Relaxed structures from a DFT study of these cases:
- tricarbonyl(trimethylenemethane)ruthenium adsorbed on a full inhibitor layer of butanal (bound by butanal → C4H7O* + ½ H2; 3.8 per nm²) on bare Ru(0001)
- the reaction Ru(tmm)(CO)3 → C7H5O3Ru* + H* (by C-H scission; Ru(tmm)(CO)3 = tricarbonyl(trimethylenemethane)ruthenium) at a full inhibitor layer of butanal (bound by butanal → C4H7O* + ½ H2; 3.8 per nm²) on bare Ru(0001)
- the reaction Ru(tmm)(CO)3 → Ru(tmm)(CO)2* + CO* (Ru(tmm)(CO)3 = tricarbonyl(trimethylenemethane)ruthenium) at a full inhibitor layer of butanal (bound by butanal → C4H7O* + ½ H2; 3.8 per nm²) on bare Ru(0001)
- the reaction [C4H7O]* + Ru(tmm)(CO)3 → [C4H7O]Ru(tmm)(CO)2* + CO (Ru(tmm)(CO)3 = tricarbonyl(trimethylenemethane)ruthenium) at a full inhibitor layer of butanal (bound by butanal → C4H7O* + ½ H2; 3.8 per nm²) on bare Ru(0001)
- tricarbonyl(trimethylenemethane)ruthenium adsorbed on a full inhibitor layer of butanal (bound by butanal → C4H7O* + ½ H2; 3.8 per nm²), less one molecule per cell, on bare Ru(0001)
- the reaction [C4H7O]* + Ru(tmm)(CO)3 → [C4H7O]Ru(tmm)(CO)2* + CO (Ru(tmm)(CO)3 = tricarbonyl(trimethylenemethane)ruthenium) at a full inhibitor layer of butanal (bound by butanal → C4H7O* + ½ H2; 3.8 per nm²), less one molecule per cell, on bare Ru(0001)
- the reaction Ru(tmm)(CO)3 → C7H5O3Ru* + H* (by C-H scission; Ru(tmm)(CO)3 = tricarbonyl(trimethylenemethane)ruthenium) at a full inhibitor layer of butanal (bound by butanal → C4H7O* + ½ H2; 3.8 per nm²), less one molecule per cell, on bare Ru(0001)
- the reaction Ru(tmm)(CO)3 → Ru(tmm)(CO)2* + CO* (Ru(tmm)(CO)3 = tricarbonyl(trimethylenemethane)ruthenium) at a full inhibitor layer of butanal (bound by butanal → C4H7O* + ½ H2; 3.8 per nm²), less one molecule per cell, on bare Ru(0001)

They can include metastable forms and reference structures, such as a clean host or a free molecule. Learned potentials proposed many of the starting structures, and made any amorphous part.

A slab (C31H48O9Ru101), relaxed in r2SCAN+rVV10 with the first 50 atoms held:
189
Lattice="13.485 0 0 -6.7425 11.6784 0 0 0 30" pbc="T T F"
Ru 0 1.557 6
Ru 2.697 1.557 6
Ru 5.394 1.557 6
Ru 8.091 1.557 6
Ru 10.788 1.557 6
Ru -1.349 3.893 6
Ru 1.348 3.893 6
Ru 4.045 3.893 6
Ru 6.742 3.893 6
Ru 9.439 3.893 6
Ru -2.697 6.229 6
Ru 0 6.229 6
Ru 2.697 6.229 6
Ru 5.394 6.229 6
Ru 8.091 6.229 6
Ru -4.046 8.564 6
Ru -1.349 8.564 6
Ru 1.348 8.564 6
Ru 4.045 8.564 6
Ru 6.742 8.564 6
Ru -5.394 10.9 6
Ru -2.697 10.9 6
Ru 0 10.9 6
Ru 2.697 10.9 6
Ru 5.394 10.9 6
Ru 1.348 0.779 8.126
Ru 4.045 0.779 8.126
Ru 6.742 0.779 8.126
Ru 9.439 0.779 8.126
Ru 12.136 0.779 8.126
Ru 0 3.114 8.126
Ru 2.697 3.114 8.126
Ru 5.394 3.114 8.126
Ru 8.091 3.114 8.126
Ru 10.788 3.114 8.126
Ru -1.349 5.45 8.126
Ru 1.348 5.45 8.126
Ru 4.045 5.45 8.126
Ru 6.742 5.45 8.126
Ru 9.439 5.45 8.126
Ru -2.697 7.786 8.126
Ru 0 7.786 8.126
Ru 2.697 7.786 8.126
Ru 5.394 7.786 8.126
Ru 8.091 7.786 8.126
Ru -4.046 10.121 8.126
Ru -1.349 10.121 8.126
Ru 1.348 10.121 8.126
Ru 4.045 10.121 8.126
Ru 6.742 10.121 8.126
Ru 2.687 1.549 10.248
Ru 10.804 1.544 10.243
Ru 5.397 1.555 10.245
Ru 8.085 1.562 10.242
Ru 1.343 3.879 10.248
Ru 4.047 3.883 10.225
Ru 9.442 3.884 10.242
Ru -0.007 6.226 10.222
Ru 2.695 6.225 10.224
Ru 5.401 6.214 10.24
Ru 8.085 6.236 10.232
Ru -1.356 8.563 10.228
Ru -2.7 10.895 10.234
Ru -0.017 10.915 10.244
Ru 2.694 10.888 10.227
Ru 5.377 10.889 10.232
Ru -0.006 1.549 10.288
Ru -1.346 3.876 10.27
Ru 6.729 3.896 10.278
Ru -2.7 6.235 10.272
Ru -4.043 8.564 10.265
Ru 1.358 8.561 10.258
Ru 4.03 8.573 10.26
Ru 6.745 8.567 10.268
Ru -5.401 10.897 10.273
Ru 12.141 0.732 12.32
Ru 1.376 0.791 12.32
Ru 6.768 0.785 12.298
Ru 2.751 3.128 12.277
Ru 5.316 3.13 12.309
Ru 8.145 3.131 12.27
Ru 10.725 3.116 12.307
Ru -1.307 5.448 12.29
Ru 1.271 5.462 12.263
Ru 4.017 5.492 12.261
Ru 9.436 5.451 12.275
Ru -0.003 7.782 12.272
Ru 5.4 7.776 12.268
Ru 8.104 7.785 12.33
Ru -4.064 10.118 12.283
Ru -1.327 10.126 12.285
Ru 1.363 10.111 12.273
Ru 3.985 0.745 12.378
Ru 9.365 0.76 12.368
Ru -0.071 3.074 12.436
Ru 6.726 5.422 12.373
Ru 2.695 7.728 12.366
Ru -2.671 7.778 12.387
Ru 4.016 10.118 12.383
Ru 6.756 10.108 12.363
H 2.712 9.309 13.397
C 5.272 10.744 13.854
O 0.122 5.467 14.034
O 3.592 6.508 14.002
O 3.975 3.024 14.077
O 9.385 2.986 14.084
H 12.074 0.175 14.169
H 7.283 1.444 14.203
C 7.897 6.089 14.224
C -1.348 8.503 14.209
C 8.23 0.833 14.28
H 8.847 5.477 14.306
O 8.035 7.4 14.314
H -0.392 7.893 14.297
O -1.197 9.813 14.283
C 3.038 0.791 14.395
H 2.038 1.284 14.37
C 4.122 1.708 14.358
C 9.397 1.659 14.355
C 0.342 4.179 14.381
C -0.714 3.28 14.609
H -1.713 3.72 14.611
C 6.688 5.411 14.571
C -2.548 7.844 14.608
H 4.735 8.166 14.651
H 1.321 3.991 14.828
H 5.89 6.097 14.841
C 6.008 9.941 14.816
H 0.82 10.525 14.83
H 5.019 1.46 14.929
H -3.335 8.538 14.896
H 10.211 1.328 15.006
H -4.311 10.542 15.106
H 7.543 3.532 15.163
H -1.723 5.932 15.154
C 3.227 5.93 15.171
C 5.544 8.631 15.209
H 5.788 3.624 15.321
H -2.605 10.875 15.28
C 1.376 11.367 15.253
C 6.717 4.184 15.447
H 3.824 5.057 15.423
C -3.593 11.325 15.372
C -2.448 6.653 15.53
H 2.387 11.007 15.461
H 12.321 1.405 15.576
H 0.527 1.874 15.622
H -3.411 6.146 15.599
H 1.67 7.235 15.58
H 6.287 7.966 15.623
C -0.494 2.259 15.691
H -6.378 11.554 15.77
C 2.241 6.385 15.942
C 6.809 10.521 15.865
H 6.413 0.501 16.315
H 7.555 9.871 16.307
C 7.426 0.152 16.534
Ru 4.821 10.08 16.675
C 2.938 0.114 16.814
H 2.478 3.728 16.872
C 6.875 4.597 16.914
C -2.03 7.111 16.931
H -1.045 7.585 16.909
H 1.984 0.626 16.955
H 7.973 0.977 16.999
C 3.073 9.376 17.047
H 3.728 0.811 17.105
C -0.71 2.885 17.068
H 7.826 5.113 17.073
H -1.741 3.229 17.183
H -0.05 3.741 17.203
H 6.075 5.277 17.219
H 0.754 5.58 17.199
C 1.833 5.778 17.243
H -2.74 7.836 17.336
H 0.599 11.018 17.256
O 2.065 8.985 17.428
H -3.775 10.946 17.504
C 11.058 0.016 17.599
H 6.849 3.725 17.572
C 2.579 4.508 17.633
H -1.983 6.263 17.619
H 3.647 4.701 17.763
H -0.504 2.169 17.864
H 1.94 6.522 18.041
C 5.618 9.22 18.117
O 10.671 0.89 18.234
H 2.197 4.109 18.573
O 6.123 8.701 19.007

A slab (C31H48O9Ru101), relaxed in r2SCAN+rVV10 with the first 50 atoms held:
189
Lattice="13.485 0 0 -6.7425 11.6784 0 0 0 30" pbc="T T F"
Ru 0 1.557 6
Ru 2.697 1.557 6
Ru 5.394 1.557 6
Ru 8.091 1.557 6
Ru 10.788 1.557 6
Ru -1.349 3.893 6
Ru 1.348 3.893 6
Ru 4.045 3.893 6
Ru 6.742 3.893 6
Ru 9.439 3.893 6
Ru -2.697 6.229 6
Ru 0 6.229 6
Ru 2.697 6.229 6
Ru 5.394 6.229 6
Ru 8.091 6.229 6
Ru -4.046 8.564 6
Ru -1.349 8.564 6
Ru 1.348 8.564 6
Ru 4.045 8.564 6
Ru 6.742 8.564 6
Ru -5.394 10.9 6
Ru -2.697 10.9 6
Ru 0 10.9 6
Ru 2.697 10.9 6
Ru 5.394 10.9 6
Ru 1.348 0.779 8.126
Ru 4.045 0.779 8.126
Ru 6.742 0.779 8.126
Ru 9.439 0.779 8.126
Ru 12.136 0.779 8.126
Ru 0 3.114 8.126
Ru 2.697 3.114 8.126
Ru 5.394 3.114 8.126
Ru 8.091 3.114 8.126
Ru 10.788 3.114 8.126
Ru -1.349 5.45 8.126
Ru 1.348 5.45 8.126
Ru 4.045 5.45 8.126
Ru 6.742 5.45 8.126
Ru 9.439 5.45 8.126
Ru -2.697 7.786 8.126
Ru 0 7.786 8.126
Ru 2.697 7.786 8.126
Ru 5.394 7.786 8.126
Ru 8.091 7.786 8.126
Ru -4.046 10.121 8.126
Ru -1.349 10.121 8.126
Ru 1.348 10.121 8.126
Ru 4.045 10.121 8.126
Ru 6.742 10.121 8.126
Ru 5.383 1.544 10.239
Ru 10.783 1.56 10.229
Ru 1.352 3.891 10.24
Ru 9.446 3.877 10.246
Ru 0.002 6.223 10.25
Ru 5.395 6.213 10.235
Ru 8.076 6.229 10.227
Ru -1.355 8.565 10.234
Ru 1.344 8.564 10.248
Ru 4.039 8.56 10.24
Ru 6.747 8.555 10.243
Ru -0.005 10.903 10.239
Ru 5.394 10.897 10.235
Ru -0.001 1.568 10.271
Ru 2.707 1.565 10.267
Ru 8.083 1.551 10.25
Ru -1.346 3.879 10.27
Ru 4.039 3.875 10.265
Ru 6.724 3.902 10.254
Ru -2.697 6.236 10.252
Ru 2.687 6.227 10.257
Ru -4.047 8.554 10.265
Ru -5.408 10.896 10.255
Ru -2.694 10.898 10.255
Ru 2.677 10.907 10.256
Ru 1.366 0.765 12.302
Ru 6.716 0.783 12.281
Ru 12.127 0.786 12.271
Ru 5.435 3.047 12.342
Ru 8.049 3.093 12.276
Ru 10.757 3.094 12.325
Ru -1.366 5.434 12.277
Ru 1.328 5.447 12.32
Ru 9.442 5.444 12.271
Ru 4.05 5.466 12.317
Ru 0.028 7.778 12.299
Ru 2.705 7.801 12.308
Ru 8.092 7.757 12.313
Ru -4.067 10.11 12.294
Ru -1.307 10.126 12.325
Ru 1.346 10.129 12.275
Ru 4.087 10.145 12.253
Ru 6.652 10.127 12.308
Ru 3.999 0.725 12.368
Ru 9.385 0.746 12.372
Ru 0.016 3.082 12.402
Ru 2.676 3.102 12.396
Ru 6.75 5.415 12.359
Ru -2.659 7.739 12.356
Ru 5.314 7.753 12.371
C 4.131 3.857 13.671
O 5.309 10.004 14.048
H 9.137 5.643 14.148
C -1.245 8.437 14.147
H 3.182 8.553 14.127
H -4.496 9.5 14.063
C 2.74 0.076 14.153
C 8.085 6.137 14.161
H -0.178 7.929 14.161
H 1.765 0.633 14.271
C 10.353 1.432 14.317
O 10.472 2.755 14.319
O 1.16 5.226 14.337
C 4.091 7.901 14.313
H 8.222 3.417 14.351
C 1.084 3.912 14.413
H -1.053 5.773 14.366
O 8.072 7.428 14.354
C 5.286 8.679 14.361
O -1.229 9.73 14.355
H 11.287 0.848 14.47
C 7.056 5.226 14.532
C -2.285 7.531 14.528
C 9.139 0.742 14.586
C -0.107 3.176 14.636
H 2.025 3.372 14.63
H 8.301 1.384 14.849
H -1.007 3.757 14.794
O 4.242 4.045 14.849
C -4.183 10.345 14.753
C 3.698 0.756 15.033
H -0.401 1.046 15.016
H 6.208 5.667 15.046
C -1.834 6.188 15.042
H 6.107 8.342 14.995
H 3.203 10.472 14.953
H 6.629 3.21 15.134
C 7.488 3.881 15.052
H -2.652 5.467 15.07
H 3.13 6.125 15.071
H -3.129 7.962 15.06
H -3.22 10.025 15.147
H 4.632 0.208 15.216
H 1.46 10.593 15.194
C 2.415 11.116 15.344
C 3.801 6.909 15.413
H 7.252 10.598 15.428
C -0.03 1.944 15.52
O 3.404 1.751 15.715
H 1.018 1.745 15.76
H 4.716 6.428 15.753
C -5.253 10.348 15.84
H 9.07 4.671 16.316
H 2.216 8.112 16.289
H -5.317 9.364 16.307
C 8.225 3.983 16.389
C -1.177 6.28 16.42
H -0.292 6.918 16.388
H 6.357 0.556 16.525
H 11.627 2.368 16.617
C 3.153 7.634 16.592
H -4.998 11.085 16.607
H 8.618 3.012 16.694
C -0.805 2.157 16.819
H -0.871 5.294 16.772
C 2.669 11.347 16.836
H 10.422 0.056 16.989
H 3.812 8.407 16.993
H -1.879 6.702 17.144
H 7.549 4.35 17.164
H 8.706 0.385 17.255
H -2.306 10.819 17.268
C 6.23 1.132 17.438
H -0.392 2.995 17.383
H 2.93 6.924 17.39
H 2.57 10.418 17.398
H 12.745 1.274 17.458
H 7.026 1.823 17.678
C 4.649 3.794 17.692
Ru 4.184 1.978 17.752
O 5.005 4.89 17.764
C -2.376 11.434 18.161
C 5.482 0.567 18.516
C 2.507 2.268 18.557
H -3.025 11.063 18.945
O 1.547 2.431 19.175
C 5.222 1.498 19.587
H 6.001 2.2 19.861
H 4.579 1.18 20.4

A slab (C30H48O8Ru101), relaxed in r2SCAN+rVV10 with the first 50 atoms held:
187
Lattice="13.485 0 0 -6.7425 11.6784 0 0 0 30" pbc="T T F"
Ru 0 1.557 6
Ru 2.697 1.557 6
Ru 5.394 1.557 6
Ru 8.091 1.557 6
Ru 10.788 1.557 6
Ru -1.349 3.893 6
Ru 1.348 3.893 6
Ru 4.045 3.893 6
Ru 6.742 3.893 6
Ru 9.439 3.893 6
Ru -2.697 6.229 6
Ru 0 6.229 6
Ru 2.697 6.229 6
Ru 5.394 6.229 6
Ru 8.091 6.229 6
Ru -4.046 8.564 6
Ru -1.349 8.564 6
Ru 1.348 8.564 6
Ru 4.045 8.564 6
Ru 6.742 8.564 6
Ru -5.394 10.9 6
Ru -2.697 10.9 6
Ru 0 10.9 6
Ru 2.697 10.9 6
Ru 5.394 10.9 6
Ru 1.348 0.779 8.126
Ru 4.045 0.779 8.126
Ru 6.742 0.779 8.126
Ru 9.439 0.779 8.126
Ru 12.136 0.779 8.126
Ru 0 3.114 8.126
Ru 2.697 3.114 8.126
Ru 5.394 3.114 8.126
Ru 8.091 3.114 8.126
Ru 10.788 3.114 8.126
Ru -1.349 5.45 8.126
Ru 1.348 5.45 8.126
Ru 4.045 5.45 8.126
Ru 6.742 5.45 8.126
Ru 9.439 5.45 8.126
Ru -2.697 7.786 8.126
Ru 0 7.786 8.126
Ru 2.697 7.786 8.126
Ru 5.394 7.786 8.126
Ru 8.091 7.786 8.126
Ru -4.046 10.121 8.126
Ru -1.349 10.121 8.126
Ru 1.348 10.121 8.126
Ru 4.045 10.121 8.126
Ru 6.742 10.121 8.126
Ru 5.394 1.549 10.246
Ru 2.692 1.561 10.242
Ru 10.786 1.565 10.228
Ru 5.393 6.213 10.239
Ru 8.071 6.23 10.234
Ru -1.35 8.56 10.233
Ru 1.346 8.56 10.248
Ru 4.039 8.564 10.237
Ru 6.752 8.553 10.242
Ru -2.689 10.891 10.237
Ru -0.009 10.908 10.241
Ru 5.394 10.897 10.235
Ru -0.003 1.566 10.274
Ru 8.086 1.551 10.258
Ru -1.348 3.882 10.269
Ru 1.356 3.887 10.27
Ru 4.041 3.878 10.267
Ru 6.713 3.894 10.285
Ru 9.444 3.876 10.254
Ru -2.696 6.238 10.254
Ru 0.008 6.218 10.254
Ru 2.691 6.233 10.256
Ru -4.049 8.552 10.27
Ru -5.408 10.9 10.257
Ru 2.683 10.907 10.251
Ru 4.012 0.736 12.331
Ru 1.358 0.766 12.295
Ru 6.742 0.774 12.279
Ru 12.136 0.782 12.271
Ru 2.722 3.109 12.324
Ru 5.357 3.081 12.335
Ru 8.055 3.092 12.282
Ru 10.76 3.091 12.338
Ru -1.369 5.435 12.278
Ru 1.349 5.448 12.325
Ru 4.049 5.432 12.283
Ru 9.446 5.448 12.275
Ru 0.028 7.775 12.297
Ru 2.712 7.809 12.308
Ru 5.33 7.755 12.347
Ru 8.096 7.762 12.328
Ru -4.066 10.11 12.283
Ru -1.305 10.119 12.308
Ru 1.351 10.132 12.269
Ru 4.093 10.144 12.253
Ru 6.668 10.132 12.311
Ru 9.397 0.737 12.373
Ru 0.003 3.097 12.39
Ru 6.731 5.399 12.375
Ru -2.656 7.75 12.361
H 9.162 5.626 14.13
C 8.101 6.113 14.145
H 3.173 8.454 14.118
H -4.171 9.728 14.101
O 5.267 9.983 14.063
C 2.863 0.337 14.207
C 4.122 7.826 14.223
H -0.179 7.955 14.165
C -1.237 8.475 14.153
H 1.946 0.958 14.317
C 10.349 1.374 14.319
O 10.487 2.698 14.321
H 8.242 3.359 14.278
O 1.188 5.274 14.348
O -1.207 9.769 14.343
C 1.127 3.963 14.412
H -1.048 5.841 14.405
O 8.079 7.402 14.364
C 5.279 8.659 14.351
H 11.274 0.781 14.492
C 4.065 1.101 14.478
C 7.089 5.181 14.529
C -2.289 7.586 14.541
C 9.122 0.697 14.572
C -0.064 3.225 14.633
H 2.091 3.44 14.582
O 4.08 2.428 14.655
H 3.627 5.755 14.738
H 8.285 1.342 14.832
H -0.953 3.82 14.808
C -4.039 10.629 14.799
H 4.89 0.536 14.921
H -0.304 1.078 14.911
C 7.535 3.826 15.01
H 6.098 8.331 14.991
H 1.463 10.486 15.027
H 3.228 10.46 14.997
H 6.671 3.162 15.112
H -2.661 5.517 15.059
H 6.266 5.614 15.082
C -1.848 6.243 15.066
H -3.128 8.037 15.067
C 3.929 6.704 15.213
H 7.311 10.655 15.164
H -3.105 10.349 15.288
C 2.366 11.054 15.301
C -0.013 1.967 15.482
H 4.874 6.529 15.718
C -5.246 10.5 15.719
H 1.023 1.789 15.792
H 1.919 7.286 15.759
H 9.252 4.475 16.17
C 2.88 7.106 16.245
H -5.279 9.501 16.157
C 8.349 3.877 16.305
H 11.561 2.268 16.468
C -1.242 6.324 16.467
H -0.384 6.999 16.483
H -5.201 11.237 16.52
H 8.664 2.876 16.607
H 6.142 0.727 16.663
C -0.884 2.071 16.732
H -0.901 5.343 16.803
H 3.193 8.02 16.757
C 2.409 11.252 16.818
Ru 4.139 2.787 16.938
H -2.932 11.568 16.934
H 2.736 6.326 16.991
H 10.08 0.073 17.108
H 7.762 4.321 17.11
C 5.037 4.405 17.141
H 8.318 0.184 17.167
C 2.464 3.587 17.203
H -1.984 6.696 17.178
H 12.643 1.139 17.302
H 2.36 10.294 17.338
C 5.922 1.479 17.414
H -0.543 2.878 17.379
O 1.504 4.104 17.587
O 5.577 5.331 17.58
C 3.642 0.678 17.654
H 6.772 2.018 17.813
H 2.731 0.612 18.237
C 4.774 1.307 18.24
C 4.45 2.449 19.052
H 5.258 3.034 19.476
H 3.538 2.425 19.636

A slab (C27H41O8Ru101), relaxed in r2SCAN+rVV10 with the first 50 atoms held:
177
Lattice="13.485 0 0 -6.7425 11.6784 0 0 0 27.5" pbc="T T F"
Ru 0 1.557 6
Ru 2.697 1.557 6
Ru 5.394 1.557 6
Ru 8.091 1.557 6
Ru 10.788 1.557 6
Ru -1.349 3.893 6
Ru 1.348 3.893 6
Ru 4.045 3.893 6
Ru 6.742 3.893 6
Ru 9.439 3.893 6
Ru -2.697 6.229 6
Ru 0 6.229 6
Ru 2.697 6.229 6
Ru 5.394 6.229 6
Ru 8.091 6.229 6
Ru -4.046 8.564 6
Ru -1.349 8.564 6
Ru 1.348 8.564 6
Ru 4.045 8.564 6
Ru 6.742 8.564 6
Ru -5.394 10.9 6
Ru -2.697 10.9 6
Ru 0 10.9 6
Ru 2.697 10.9 6
Ru 5.394 10.9 6
Ru 1.348 0.779 8.126
Ru 4.045 0.779 8.126
Ru 6.742 0.779 8.126
Ru 9.439 0.779 8.126
Ru 12.136 0.779 8.126
Ru 0 3.114 8.126
Ru 2.697 3.114 8.126
Ru 5.394 3.114 8.126
Ru 8.091 3.114 8.126
Ru 10.788 3.114 8.126
Ru -1.349 5.45 8.126
Ru 1.348 5.45 8.126
Ru 4.045 5.45 8.126
Ru 6.742 5.45 8.126
Ru 9.439 5.45 8.126
Ru -2.697 7.786 8.126
Ru 0 7.786 8.126
Ru 2.697 7.786 8.126
Ru 5.394 7.786 8.126
Ru 8.091 7.786 8.126
Ru -4.046 10.121 8.126
Ru -1.349 10.121 8.126
Ru 1.348 10.121 8.126
Ru 4.045 10.121 8.126
Ru 6.742 10.121 8.126
Ru 2.688 1.561 10.235
Ru 5.401 1.557 10.237
Ru 10.789 1.554 10.232
Ru 4.044 3.886 10.249
Ru -1.351 8.556 10.234
Ru 6.74 8.563 10.235
Ru -5.403 10.901 10.248
Ru -2.689 10.884 10.231
Ru -0.01 10.897 10.243
Ru 2.704 10.906 10.245
Ru -0.008 1.556 10.26
Ru 8.098 1.566 10.253
Ru -1.346 3.885 10.257
Ru 1.347 3.893 10.251
Ru 6.742 3.889 10.285
Ru 9.431 3.881 10.263
Ru -2.707 6.24 10.264
Ru 0.006 6.215 10.251
Ru 2.687 6.231 10.261
Ru 5.387 6.241 10.256
Ru 8.084 6.23 10.257
Ru -4.043 8.554 10.268
Ru 1.358 8.558 10.262
Ru 4.043 8.563 10.271
Ru 5.377 10.9 10.256
Ru 3.992 0.738 12.335
Ru 1.354 0.777 12.285
Ru 6.756 0.766 12.283
Ru 12.112 0.761 12.288
Ru 2.762 3.124 12.289
Ru 5.324 3.122 12.32
Ru 8.097 3.133 12.342
Ru 10.803 3.109 12.273
Ru -1.373 5.441 12.264
Ru 1.308 5.424 12.336
Ru 6.722 5.445 12.295
Ru 9.44 5.449 12.291
Ru 4.049 5.462 12.275
Ru 0.001 7.768 12.298
Ru 2.679 7.785 12.331
Ru 8.093 7.773 12.313
Ru -4.044 10.118 12.27
Ru -1.32 10.109 12.302
Ru 1.379 10.115 12.267
Ru 4.036 10.136 12.293
Ru 6.734 10.133 12.315
Ru 9.391 0.8 12.423
Ru -0.05 3.077 12.395
Ru -2.7 7.759 12.399
Ru 5.398 7.763 12.385
O 3.92 2.854 14.114
C 8.218 0.502 14.246
H 7.097 0.719 14.207
H 1.901 1.171 14.235
H -0.379 7.859 14.242
H 7.799 8.006 14.207
C -1.353 8.474 14.178
C 6.736 8.489 14.173
C 2.889 0.639 14.252
O 0.853 5.125 14.335
O -1.215 9.78 14.317
O 6.697 9.789 14.348
C 4.006 1.527 14.363
O 8.292 2.907 14.356
C 0.667 3.805 14.432
H 6.722 5.674 14.422
C 8.905 1.739 14.488
C -0.605 3.178 14.542
H 9.495 5.256 14.473
H 1.424 10.023 14.489
H -4.316 10.209 14.478
H 4.132 5.319 14.59
C 5.688 7.601 14.561
C -2.529 7.759 14.582
H -1.457 3.849 14.677
O 2.386 7.572 14.744
H 11.954 1.246 14.766
H 1.544 3.233 14.76
H 3.86 10.689 14.771
H -1.545 5.882 14.874
H 4.851 1.223 14.984
H -3.293 8.407 15.009
H 9.803 1.737 15.111
C 6.039 6.24 15.108
H 4.866 8.098 15.075
C 1.714 10.927 15.07
C -3.868 11.045 15.061
H 0.167 1.277 15.156
C -0.752 1.856 15.256
C -2.364 6.46 15.325
H -2.84 10.747 15.266
C 4.827 5.407 15.445
C 9.862 5.629 15.449
C 3.128 10.743 15.591
H 5.093 4.392 15.735
C 2.015 7.359 15.812
H 9.045 6.207 15.886
H 1 10.925 15.904
H 6.654 6.354 16.014
H 10.017 4.736 16.058
H -5.739 11.289 16.14
H 3.206 9.823 16.17
H 3.431 11.568 16.241
H 4.262 5.877 16.251
H -2.015 6.708 16.337
C -4.677 11.169 16.349
H -0.049 5.052 16.623
C -1.095 2.019 16.737
H 2.33 4.488 16.85
H 2.413 0.346 16.935
H 11.466 2.589 16.869
H -4.562 10.27 16.959
H 12.262 1.046 17.217
H -0.299 2.554 17.26
C 0.001 5.533 17.591
Ru 1.601 7.108 17.662
C 2.338 4.991 17.81
C 0.392 8.585 17.814
O -0.373 9.432 17.898
H -0.939 5.839 18.035
C 3.187 7.982 18.268
H 3.233 4.875 18.409
C 1.095 5.249 18.463
O 4.141 8.472 18.669
C 1.173 6.09 19.618
H 0.254 6.413 20.089
H 2.038 6.01 20.265
